Relaxed point defects in Mg2HgS3 (Cmc21)

Each is one defect in a periodic cell, named by the atoms that it adds and removes. Nearby atoms may have rearranged, and its site needn't be the most stable one. Unless it was free, the lattice is the bulk crystal's, which may come from another functional.

P in place of one S atom (Hg8Mg16PS23, charge +1), loosely relaxed in r2SCAN+rVV10:
48
Lattice="0 7.0191 -6.6017 0 7.0191 6.6017 12.1489 0 0" pbc="T T T"
S 2.015 9.456 -4.286
S 8.191 5.882 -4.169
S 9.989 9.418 -4.193
S 3.969 5.874 -4.128
S 0.004 5.799 -4.027
S 5.973 9.218 -3.875
Mg 3.796 8.176 -3.381
Mg 10.138 4.656 -3.333
Mg 8.107 8.161 -3.321
Mg 2.016 4.713 -3.224
Hg 6.102 4.778 -3.199
Hg 12.031 8.363 -3.179
S 2.855 7.948 -0.985
S 4.083 1.115 -0.854
S 9.976 4.594 -0.89
P 0.656 8.026 -0.872
S 8.457 8.097 -0.871
S 10.082 11.597 -0.857
S 2.152 11.85 -0.918
S 8.144 1.174 -0.817
S 12.107 1.214 -0.783
S 2.037 4.46 -0.844
S 6.13 11.78 -0.75
S 5.989 4.89 -0.653
Mg 2.046 2.204 -0.081
Hg 12.068 5.797 -0.115
Mg 10.118 2.342 -0.018
Mg 3.802 5.782 0.034
Mg 10.388 9.364 0.001
Mg 4.116 12.91 0.043
Mg 8.175 12.92 -0.014
Hg 6.063 2.407 0.117
Mg 8.125 5.844 0.056
Hg 12.121 12.883 0.071
Hg 6.787 9.598 0.198
Mg 2.019 9.844 0.297
S 3.973 5.943 2.437
S 10.098 9.383 2.395
S 12.129 5.703 2.505
S 8.173 5.911 2.486
S 6.137 9.322 2.587
S 2.119 9.429 2.605
Mg 2.044 4.674 3.237
Hg 6.055 4.693 3.23
Mg 10.102 4.663 3.302
Hg 0.002 8.078 3.279
Mg 4.086 8.198 3.312
Mg 8.17 8.193 3.347

P in place of one S atom (Hg8Mg16PS23, charge +3), loosely relaxed in r2SCAN+rVV10:
48
Lattice="0 7.0191 -6.6017 0 7.0191 6.6017 12.1489 0 0" pbc="T T T"
S 4.037 5.948 -4.309
S 2.208 9.511 -4.236
S 8.233 5.883 -4.133
S 9.872 9.428 -4.078
Hg 12.126 8.661 -3.965
S 6.06 9.295 -4.038
Mg 2.193 4.616 -3.645
Hg 6.085 4.742 -3.312
S 0.088 6.009 -3.349
Mg 4.062 8.15 -3.337
Mg 8.002 8.102 -3.234
Mg 10.041 4.745 -3.031
P 1.093 6.507 -1.513
S 2.327 4.764 -1.143
S 3.872 1.196 -0.96
S 4.147 8.13 -0.912
S 8.068 1.094 -0.826
S 6.11 4.698 -0.772
S 8.25 8.082 -0.819
S 2.098 11.621 -0.839
S 10.044 11.681 -0.759
S 6.082 11.779 -0.762
S 12.071 1.359 -0.602
S 9.933 4.589 -0.648
Hg 0.029 12.939 -0.449
Mg 2.037 2.448 -0.083
Mg 4.078 12.964 -0.123
Hg 5.982 2.289 0.028
Mg 4.227 5.904 0.015
Mg 2.348 9.361 -0.045
Hg 6.175 9.38 0.019
Mg 8.059 12.913 0.05
Mg 9.887 2.321 0.071
Mg 8.028 5.842 0.11
Mg 9.646 9.602 0.289
Hg 11.833 5.929 0.398
S 1.996 9.325 2.318
S 3.956 5.931 2.408
S 8.116 5.97 2.509
S 6.047 9.33 2.547
S 10.007 9.508 2.623
S 12.05 5.765 2.844
Mg 4.021 8.21 3.223
Mg 2.084 4.746 3.301
Hg 6.043 4.699 3.293
Mg 9.924 4.686 3.395
Mg 8.029 8.22 3.378
Hg 12.064 8.293 3.362

P in place of one S atom (Hg8Mg16PS23, atomic moments summing to 0.5 μB), relaxed in r2SCAN+rVV10:
48
Lattice="0 7.0191 -6.6017 0 7.0191 6.6017 12.1489 0 0" pbc="T T T"
S 8.194 5.862 -4.177
S 2.068 9.379 -4.167
S 10.008 9.395 -4.229
S 3.973 5.896 -4.148
S 12.144 5.818 -4.021
S 6.07 9.268 -4.019
Mg 10.136 4.646 -3.326
Mg 2.026 4.719 -3.253
Hg 6.076 4.705 -3.295
Mg 8.119 8.149 -3.342
Mg 3.999 8.189 -3.316
Hg 12.02 8.313 -3.109
S 8.179 1.072 -0.882
S 10.02 4.557 -0.89
S 3.972 8.132 -0.862
S 8.198 8.083 -0.894
S 10.075 11.614 -0.873
S 2.157 11.702 -0.876
S 3.989 1.138 -0.838
S 0.019 1.218 -0.768
S 2.054 4.635 -0.822
S 6.048 4.753 -0.726
P 0.181 8.241 -0.705
S 6.086 11.754 -0.732
Mg 10.118 2.286 -0.054
Hg 12.032 5.92 -0.057
Mg 2.033 2.345 0.002
Hg 6.109 2.306 0.014
Mg 3.99 5.846 0.005
Mg 8.122 5.799 -0.016
Hg 6.098 9.3 -0.009
Mg 10.024 9.374 0.014
Hg 0.034 12.832 0.039
Mg 8.14 12.837 -0.013
Mg 4.068 12.907 0.014
Mg 2.207 9.504 0.11
S 3.972 5.914 2.445
S 8.19 5.881 2.422
S 10.098 9.367 2.429
S 2.152 9.447 2.525
S 0 5.689 2.563
S 6.109 9.268 2.561
Mg 2.065 4.635 3.277
Mg 10.097 4.634 3.283
Hg 6.071 4.713 3.287
Hg 0.078 8.112 3.263
Mg 4.068 8.183 3.331
Mg 8.151 8.157 3.281

P in place of one S atom (Hg8Mg16PS23, charge +2, atomic moments summing to 0.5 μB), relaxed in r2SCAN+rVV10:
48
Lattice="0 7.0191 -6.6017 0 7.0191 6.6017 12.1489 0 0" pbc="T T T"
S 8.188 5.888 -4.174
S 9.999 9.434 -4.159
S 3.969 5.867 -4.134
S 0.003 5.826 -3.961
S 6.008 9.261 -3.908
Mg 3.888 8.18 -3.46
Hg 12.11 8.38 -3.394
Mg 2.037 4.676 -3.252
Mg 10.105 4.69 -3.271
Mg 8.096 8.161 -3.335
Hg 6.112 4.775 -3.214
S 2.925 7.837 -1.052
P 0.797 7.869 -1.037
S 4.073 1.116 -0.851
S 2.05 4.424 -0.87
S 8.349 8.081 -0.879
S 2.118 11.847 -0.886
S 8.153 1.176 -0.81
S 10.016 4.637 -0.838
S 10.078 11.634 -0.847
S 6.1 11.775 -0.755
S 12.098 1.224 -0.741
S 6.02 4.859 -0.672
Mg 2.052 2.191 -0.068
Mg 10.098 2.368 -0.001
Hg 12.137 5.758 0.002
Mg 4.104 12.92 0.041
Mg 8.141 12.925 -0.014
Hg 6.08 2.397 0.095
Mg 3.852 5.667 0.05
Mg 8.117 5.833 0.082
Mg 10.103 9.438 0.062
Hg 12.094 12.898 0.099
Hg 6.674 9.577 0.206
Mg 2.208 9.799 0.221
S 2.082 2.488 2.336
S 3.978 5.959 2.433
S 10.081 9.417 2.444
S 8.176 5.937 2.5
S 2.07 9.403 2.522
S 12.134 5.723 2.553
S 6.094 9.32 2.599
Hg 6.063 4.731 3.241
Mg 2.068 4.726 3.276
Mg 10.087 4.687 3.312
Hg 12.105 8.108 3.332
Mg 4.043 8.207 3.324
Mg 8.136 8.209 3.362

P in place of one S atom (Hg8Mg16PS23, charge -1), loosely relaxed in r2SCAN+rVV10:
48
Lattice="0 7.0191 -6.6017 0 7.0191 6.6017 12.1489 0 0" pbc="T T T"
S 3.971 5.897 -4.151
S 8.188 5.896 -4.152
S 2.119 9.392 -4.217
S 10.041 9.391 -4.217
S 0.004 5.794 -4.071
S 6.08 9.278 -4.01
Mg 2.018 4.685 -3.287
Hg 6.078 4.727 -3.277
Mg 10.14 4.685 -3.286
Mg 4.008 8.193 -3.318
Mg 8.153 8.192 -3.319
Hg 0.005 8.248 -3.031
S 3.991 1.11 -0.856
S 8.166 1.111 -0.855
S 2.092 4.597 -0.862
S 10.062 4.594 -0.861
S 4.002 8.113 -0.874
S 8.159 8.113 -0.874
S 2.163 11.66 -0.881
S 9.993 11.66 -0.881
S 0.006 1.203 -0.785
S 6.077 4.766 -0.708
S 6.078 11.768 -0.719
P 0.006 8.389 -0.63
Hg 12.145 6.055 -0.083
Mg 2.029 2.326 -0.033
Hg 6.078 2.32 0.024
Mg 10.131 2.323 -0.033
Mg 3.992 5.83 -0.013
Mg 8.163 5.83 -0.014
Hg 6.08 9.299 0.002
Mg 2.133 9.393 0.031
Mg 10.028 9.393 0.031
Hg 0.003 12.779 -0.016
Mg 4.044 12.883 0.012
Mg 8.112 12.883 0.011
S 3.969 5.906 2.434
S 8.187 5.905 2.433
S 2.138 9.421 2.479
S 10.021 9.421 2.48
S 0.003 5.698 2.579
S 6.079 9.285 2.581
Hg 0.004 8.145 3.219
Mg 2.053 4.626 3.276
Mg 10.103 4.625 3.277
Hg 6.076 4.726 3.298
Mg 4.039 8.178 3.312
Mg 8.121 8.178 3.312
